Relaxed point defects in Ba3Ga4O9 (P-1)

Each is one defect in a periodic cell, named by the atoms that it adds and removes. Nearby atoms may have rearranged, and its site needn't be the most stable one. Unless it was free, the lattice is the bulk crystal's, which may come from another functional.

One interstitial Cu atom (Ba18CuGa24O54, charge +1), loosely relaxed in r2SCAN:
97
Lattice="-9.3527 -7.9648 -0.0036 0.4303 -7.9161 9.5669 -1.9662 7.9998 9.5817" pbc="T T T"
Ba -8.354 -7.416 1.631
O -6.099 -6.082 1.902
Ga -2.742 -1.392 1.875
O -1.787 -2.945 2.264
Ga -2.883 -4.393 2.602
O -4.415 -3.802 3.456
O -8.463 -9.353 3.642
O -9.109 -5.686 3.553
O -3.315 -0.853 3.582
Ga -4.661 -2.061 4.128
Ba -5.325 -6.154 4.44
Cu -7.981 -7.948 4.756
Ba -1.292 -1.755 5.108
Ga -1.933 -5.85 5.419
Ga -9.139 -5.762 5.382
O -3.292 -7.054 5.945
O -7.505 -6.551 5.881
O -1.125 0.998 5.924
O -6.944 -10.266 5.998
O -4.481 -2.161 5.955
O -9.196 -4.084 6.148
O -2.183 -4.115 6.101
O -5.069 1.605 6.096
Ga -3.715 -3.515 6.949
Ga -1.394 4.474 7.005
O -4.825 -4.961 7.257
O -2.464 3.055 7.456
Ga -3.868 -6.514 7.654
O -7.492 -1.9 7.716
O -0.523 -1.831 7.651
Ga -1.575 1.452 7.694
Ba -5.292 -0.415 7.777
Ba -7.622 -8.475 7.9
Ba -7.276 -4.494 8.048
Ba -0.245 -4.442 8.026
Ba -4.955 3.496 8.067
O -4.996 -7.698 8.499
O -9.294 -6.314 8.543
O -2.283 -6.244 8.547
O -3.36 -2.623 8.537
O -9.694 0.226 8.496
O -2.694 0.256 8.533
O -5.663 -10.539 8.555
O -10.356 -2.605 8.578
O -6.977 1.678 8.597
Ga -4.196 -9.383 8.734
Ga -1.915 -1.438 8.734
Ga -8.897 -1.447 8.759
Ga -9.013 -6.454 10.377
Ga -1.983 -6.44 10.365
Ga -6.661 1.517 10.414
O -0.52 -5.279 10.547
O -1.587 -1.619 10.547
O -3.899 -9.581 10.551
O -8.222 -8.134 10.625
O -1.186 -8.128 10.588
O -7.539 -5.309 10.567
O -8.628 -1.575 10.595
O -5.882 -0.172 10.643
O -5.222 2.705 10.606
Ba -5.928 -11.38 11.089
Ba -10.656 -3.403 11.084
Ba -3.617 -3.407 11.078
Ga -9.351 -9.331 11.446
Ba -5.591 -7.484 11.363
O -10.415 -5.998 11.418
O -3.394 -6.019 11.404
Ba -3.27 0.494 11.368
Ga -7.007 -1.375 11.463
O -8.426 -10.907 11.717
O -6.106 -2.97 11.705
Ga -9.536 -12.317 12.113
Ga -7.163 -4.405 12.14
O -8.721 -3.822 12.981
O -1.687 -3.787 13.026
O -5.861 -9.488 13.076
O -3.497 -1.515 13.06
O -9.874 -8.823 13.179
O -6.264 -5.652 13.159
O -7.471 -0.93 13.237
O -4.027 2.281 13.171
Ga -1.891 -2.048 13.709
Ga -8.808 -2.147 13.756
Ba -9.719 -6.192 14.004
Ba -2.776 -6.148 13.983
Ba -7.778 -9.614 14.697
Ba -5.367 -1.7 14.709
Ga -6.241 -5.785 14.997
O -7.617 -6.971 15.516
O -1.811 -2.167 15.547
O -2.277 1.65 15.632
O -6.47 -4.047 15.679
Ga -7.978 -3.497 16.588
O -9.065 -4.909 17.028
Ga -8.135 -6.483 17.258
O -4.75 -1.81 17.279
Ba -2.545 -0.358 17.333

One interstitial Cu atom (Ba18CuGa24O54, charge +3), loosely relaxed in r2SCAN:
97
Lattice="-9.3527 -7.9648 -0.0036 0.4303 -7.9161 9.5669 -1.9662 7.9998 9.5817" pbc="T T T"
O -1.8 -0.357 1.174
Ba -8.328 -7.535 1.938
Ga -3.001 -1.537 1.895
O -6.077 -6.002 2.268
O -2.028 -3.004 2.508
Ga -2.947 -4.554 2.734
Cu -6.458 -4.471 3.318
O -8.664 -9.566 3.437
O -8.289 -4.996 3.537
O -3.828 -0.978 3.517
O -4.633 -4.142 3.577
O -6.634 -2.647 3.576
Ga -4.871 -2.324 4.199
Ba -5.098 -6.677 4.818
Ba -1.23 -1.677 5.04
Ga -8.789 -5.584 5.359
Ga -1.825 -5.771 5.549
O -0.871 1.195 5.669
O -7.448 -10.538 5.911
O -7.248 -6.28 5.986
O -4.847 -2.29 6.005
O -2.23 -4.003 6.062
O -5.177 1.606 6.108
O -9.095 -3.965 6.193
O -2.968 -7.111 6.255
Ga -3.752 -3.46 6.962
Ga -1.335 4.578 6.963
O -2.476 3.147 7.139
O -4.695 -4.977 7.383
Ga -1.49 1.59 7.466
Ba -7.676 -8.335 7.607
O -0.569 -1.683 7.563
O -7.547 -1.768 7.84
Ba -5.354 -0.382 7.848
O -6.993 -12.718 7.89
Ga -3.653 -6.411 7.871
O -5.655 -10.178 8.077
Ba -7.159 -4.387 8.063
Ba -0.219 -4.25 8.125
Ba -4.92 3.427 8.102
O -2.705 0.425 8.235
O -9.295 -6.158 8.43
O -3.443 -2.443 8.478
Ga -4.084 -9.332 8.616
O -10.44 -2.543 8.593
Ga -1.979 -1.261 8.596
O -4.784 -7.61 8.66
O -2.111 -6.044 8.784
O -9.739 0.294 8.761
Ga -8.966 -1.418 8.892
O -7.094 1.78 8.9
Ba -6.126 -11.532 10.157
Ga -9.005 -6.4 10.253
O -4.057 -9.84 10.428
O -8.184 -8.09 10.376
O -1.666 -1.456 10.411
O -7.486 -5.329 10.534
Ga -1.937 -6.5 10.573
O -8.651 -1.65 10.704
Ga -6.652 1.498 10.66
O -5.185 2.633 10.697
O -8.538 -10.958 10.901
O -0.329 -5.616 10.883
O -5.97 -0.189 10.925
Ba -3.56 -3.403 11.016
Ba -10.806 -3.433 11.081
Ga -9.329 -9.297 11.152
Ba -5.59 -7.463 11.271
O -10.425 -6.042 11.321
Ba -3.253 0.479 11.386
O -3.408 -5.999 11.514
Ga -7.059 -1.513 11.621
O -6.062 -3.061 11.86
Ga -9.285 -12.21 12.022
Ga -7.218 -4.479 12.159
O -8.795 -3.887 12.918
O -9.664 -8.922 12.953
O -1.407 -3.816 13.023
O -3.351 -1.622 13.048
O -6.581 -5.893 13.2
O -4.147 2.128 13.318
O -7.585 -1.106 13.4
Ga -1.688 -2.053 13.631
Ga -9.08 -2.22 13.712
Ba -9.702 -6.228 13.887
Ba -2.787 -6.086 14.058
Ba -5.247 -1.85 14.691
Ba -7.858 -9.521 14.898
Ga -6.363 -5.803 15.029
O -1.448 -1.919 15.461
O -6.563 -4.036 15.612
O -7.746 -6.878 15.736
O -2.12 1.873 15.712
Ga -8.114 -3.449 16.399
O -4.608 -1.904 17.274
Ba -2.511 -0.266 17.343
Ga -8.218 -6.415 17.475

One interstitial Cu atom (Ba18CuGa24O54, charge -1), loosely relaxed in r2SCAN:
97
Lattice="-9.3527 -7.9648 -0.0036 0.4303 -7.9161 9.5669 -1.9662 7.9998 9.5817" pbc="T T T"
Ba -8.34 -7.564 1.784
O -6.13 -6.075 1.826
Ga -2.671 -1.469 1.781
O -1.76 -3.064 1.997
Ga -2.833 -4.453 2.555
O -8.589 -9.619 3.439
O -4.315 -3.761 3.395
O -3.151 -0.868 3.465
O -9.033 -5.777 3.603
Ga -4.517 -2.004 4.157
Ba -5.501 -6.335 4.379
Ba -3.131 1.691 4.444
Ba -1.177 -1.753 5.148
Ga -8.965 -5.85 5.443
Ga -1.996 -5.83 5.443
Cu -5.843 -3.615 5.553
O -3.873 -1.841 5.918
O -6.889 -10.171 5.952
O -3.42 -6.957 5.964
O -1.01 0.946 5.979
O -7.377 -6.444 6.099
O -9.255 -4.11 6.096
O -5.032 1.621 6.109
O -2.212 -4.148 6.214
Ga -1.427 4.437 6.949
Ga -3.771 -3.448 6.984
O -2.466 3.016 7.477
Ga -3.852 -6.488 7.746
O -0.475 -1.873 7.713
O -7.524 -1.803 7.656
Ba -5.264 -0.434 7.741
Ga -1.531 1.442 7.715
Ba -7.617 -8.404 7.788
O -4.68 -4.86 7.881
Ba -7.285 -4.459 8.086
Ba -0.245 -4.49 8.055
Ba -4.946 3.498 8.068
O -5.672 -10.6 8.538
O -4.994 -7.74 8.492
O -10.396 -2.567 8.492
O -9.713 0.28 8.49
O -2.197 -6.373 8.567
O -9.284 -6.3 8.61
O -3.397 -2.512 8.573
O -2.646 0.276 8.591
O -6.984 1.69 8.552
Ga -4.217 -9.423 8.686
Ga -8.937 -1.413 8.696
Ga -1.898 -1.436 8.742
Ga -8.991 -6.514 10.426
Ga -1.893 -6.508 10.384
Ga -6.685 1.482 10.369
O -3.862 -9.608 10.489
O -1.091 -8.195 10.531
O -8.627 -1.651 10.511
O -7.536 -5.363 10.645
O -0.441 -5.335 10.594
O -1.571 -1.683 10.558
O -5.914 -0.209 10.599
O -5.194 2.587 10.594
O -8.203 -8.199 10.654
Ba -10.604 -3.484 11.029
Ba -3.635 -3.507 11.003
Ba -5.887 -11.349 11.156
Ba -5.524 -7.45 11.31
O -3.302 -6.08 11.422
Ga -7.032 -1.423 11.408
Ba -3.278 0.439 11.358
Ga -9.353 -9.388 11.467
O -10.408 -6.092 11.463
O -6.107 -2.988 11.696
O -8.396 -10.937 11.821
Ga -9.471 -12.394 12.183
Ga -7.146 -4.422 12.191
O -1.674 -3.853 13.002
O -3.546 -1.594 13.017
O -5.705 -9.33 13.092
O -8.685 -3.866 13.052
O -7.578 -0.939 13.144
O -9.935 -8.868 13.186
O -6.126 -5.621 13.153
O -3.918 2.3 13.182
Ga -8.951 -2.115 13.699
Ga -1.94 -2.122 13.683
Ba -9.782 -6.203 14.037
Ba -7.762 -9.63 14.634
Ba -5.44 -1.71 14.662
Ga -6.2 -5.785 14.985
O -7.604 -6.952 15.467
O -1.973 -2.272 15.517
O -2.348 1.595 15.646
O -6.46 -4.047 15.665
Ga -7.996 -3.474 16.52
O -9.09 -4.907 16.887
Ga -8.139 -6.466 17.21
O -4.781 -1.827 17.206
Ba -2.546 -0.423 17.326

One interstitial Cu atom (Ba18CuGa24O54, atomic moments summing to 0.5 μB), loosely relaxed in r2SCAN:
97
Lattice="-9.3527 -7.9648 -0.0036 0.4303 -7.9161 9.5669 -1.9662 7.9998 9.5817" pbc="T T T"
Ba -8.362 -7.558 1.754
O -6.157 -6.096 1.845
Ga -2.698 -1.412 1.809
O -1.801 -3 2.113
Ga -2.874 -4.419 2.605
O -8.558 -9.586 3.456
O -4.373 -3.788 3.508
O -3.165 -0.853 3.545
O -9.083 -5.801 3.599
Ga -4.563 -1.972 4.07
Ba -5.529 -6.407 4.386
Ba -3.134 1.761 4.455
Ba -1.117 -1.701 5.103
Ga -8.99 -5.871 5.438
Ga -1.921 -5.846 5.405
Cu -5.689 -3.711 5.542
O -3.329 -7.001 5.909
O -4.327 -2.149 5.937
O -6.898 -10.197 5.957
O -1.042 0.93 5.971
O -7.409 -6.486 6.093
O -9.273 -4.141 6.121
O -2.067 -4.103 6.109
O -5.028 1.587 6.115
Ga -3.535 -3.489 7.012
Ga -1.436 4.43 6.977
O -4.756 -4.866 7.306
O -2.488 3.005 7.475
Ga -3.863 -6.489 7.634
O -7.507 -1.861 7.687
O -0.478 -1.876 7.692
Ga -1.551 1.432 7.709
Ba -7.618 -8.421 7.8
Ba -5.285 -0.433 7.776
Ba -7.331 -4.495 8.045
Ba -0.181 -4.483 8.042
Ba -4.965 3.503 8.081
O -5.671 -10.562 8.544
O -4.99 -7.679 8.474
O -2.28 -6.215 8.546
O -10.398 -2.588 8.525
O -9.703 0.25 8.482
O -9.306 -6.319 8.607
O -3.304 -2.601 8.591
O -2.668 0.236 8.556
O -6.975 1.666 8.572
Ga -4.223 -9.381 8.718
Ga -8.929 -1.442 8.715
Ga -1.85 -1.43 8.775
Ga -8.996 -6.511 10.423
Ga -1.946 -6.448 10.36
Ga -6.698 1.492 10.395
O -3.895 -9.558 10.535
O -1.157 -8.144 10.515
O -8.626 -1.637 10.534
O -8.202 -8.194 10.647
O -7.528 -5.365 10.62
O -0.474 -5.307 10.579
O -1.558 -1.632 10.588
O -5.901 -0.19 10.618
O -5.265 2.672 10.625
Ba -10.628 -3.477 11.063
Ba -3.59 -3.45 11.095
Ba -5.899 -11.372 11.154
Ba -5.569 -7.421 11.312
O -3.335 -6.045 11.432
Ga -7.019 -1.421 11.411
Ba -3.275 0.468 11.37
Ga -9.326 -9.378 11.495
O -10.403 -6.082 11.468
O -6.092 -2.995 11.647
O -8.394 -10.95 11.801
Ga -9.48 -12.393 12.18
Ga -7.141 -4.414 12.167
O -8.679 -3.862 13.03
O -1.659 -3.823 13.025
O -3.509 -1.552 13.043
O -5.75 -9.326 13.056
O -9.88 -8.871 13.222
O -6.14 -5.605 13.164
O -7.529 -0.971 13.164
O -3.918 2.313 13.156
Ga -8.921 -2.122 13.701
Ga -1.909 -2.091 13.716
Ba -9.724 -6.215 14.031
Ba -7.732 -9.709 14.66
Ba -5.402 -1.717 14.682
Ga -6.192 -5.797 14.994
O -7.573 -6.987 15.485
O -1.965 -2.26 15.548
O -2.291 1.592 15.643
O -6.438 -4.057 15.685
Ga -7.971 -3.472 16.534
O -9.046 -4.916 16.912
Ga -8.123 -6.491 17.217
O -4.783 -1.798 17.252
Ba -2.551 -0.393 17.329

One interstitial Cu atom (Ba18CuGa24O54, charge +2, atomic moments summing to 0.9 μB), relaxed in r2SCAN:
97
Lattice="-9.3527 -7.9648 -0.0036 0.4303 -7.9161 9.5669 -1.9662 7.9998 9.5817" pbc="T T T"
Ba -8.333 -7.4 1.554
O -6.094 -6.072 1.908
Ga -2.735 -1.401 1.871
O -1.767 -2.946 2.277
Ga -2.868 -4.397 2.586
O -4.393 -3.781 3.437
O -9.046 -5.766 3.579
O -3.301 -0.855 3.579
O -8.484 -9.313 3.658
Ga -4.655 -2.052 4.128
Ba -5.267 -6.073 4.432
Ba -3.182 1.753 4.437
Cu -7.964 -7.936 4.742
Ba -1.332 -1.834 5.123
Ga -1.938 -5.86 5.425
Ga -9.102 -5.722 5.41
O -7.476 -6.579 5.864
O -0.997 0.931 5.919
O -6.961 -10.165 5.971
O -3.298 -7.056 5.962
O -4.46 -2.153 5.955
O -2.202 -4.134 6.117
O -5.076 1.637 6.094
O -9.163 -4.061 6.157
Ga -3.727 -3.516 6.967
Ga -1.392 4.464 6.992
O -4.84 -4.965 7.254
O -2.421 2.996 7.388
Ga -3.872 -6.51 7.67
O -7.485 -1.877 7.722
O -0.522 -1.844 7.65
Ga -1.523 1.411 7.693
Ba -5.292 -0.399 7.778
Ba -7.633 -8.486 7.971
Ba -0.254 -4.447 8.034
Ba -4.936 3.515 8.036
Ba -7.256 -4.445 8.094
O -5.694 -10.502 8.543
O -5.002 -7.685 8.523
O -9.694 0.248 8.466
O -2.669 0.237 8.514
O -9.257 -6.313 8.551
O -2.289 -6.234 8.568
O -10.364 -2.595 8.554
O -3.375 -2.632 8.557
O -6.985 1.715 8.591
Ga -4.201 -9.373 8.729
Ga -1.916 -1.465 8.74
Ga -8.907 -1.43 8.737
Ga -9.01 -6.464 10.395
Ga -1.976 -6.455 10.38
Ga -6.661 1.542 10.407
O -3.89 -9.591 10.542
O -1.176 -8.145 10.577
O -7.545 -5.305 10.581
O -0.482 -5.325 10.569
O -1.584 -1.653 10.553
O -8.667 -1.573 10.582
O -5.204 2.712 10.586
O -8.228 -8.149 10.656
O -5.906 -0.156 10.652
Ba -10.671 -3.449 11.033
Ba -5.918 -11.382 11.082
Ba -3.642 -3.435 11.106
Ba -5.567 -7.464 11.379
O -10.433 -6.018 11.408
O -3.369 -6.028 11.439
Ba -3.276 0.477 11.365
Ga -9.353 -9.368 11.462
Ga -7.06 -1.33 11.459
O -8.413 -10.94 11.738
O -6.158 -2.912 11.766
Ga -9.497 -12.367 12.132
Ga -7.174 -4.394 12.146
O -8.763 -3.845 12.969
O -1.64 -3.833 13.05
O -5.849 -9.48 13.068
O -3.495 -1.558 13.054
O -9.877 -8.855 13.193
O -6.254 -5.624 13.154
O -7.604 -0.859 13.236
O -4.071 2.255 13.177
Ga -8.845 -2.19 13.723
Ga -1.889 -2.086 13.715
Ba -9.759 -6.207 13.997
Ba -7.738 -9.603 14.701
Ba -5.399 -1.675 14.695
Ga -6.247 -5.753 14.99
O -7.616 -6.946 15.504
O -1.858 -2.206 15.55
O -2.286 1.644 15.639
O -6.508 -4.006 15.654
Ga -8.004 -3.444 16.571
O -9.077 -4.871 16.989
Ga -8.137 -6.444 17.24
O -4.773 -1.807 17.254
Ba -2.574 -0.373 17.316
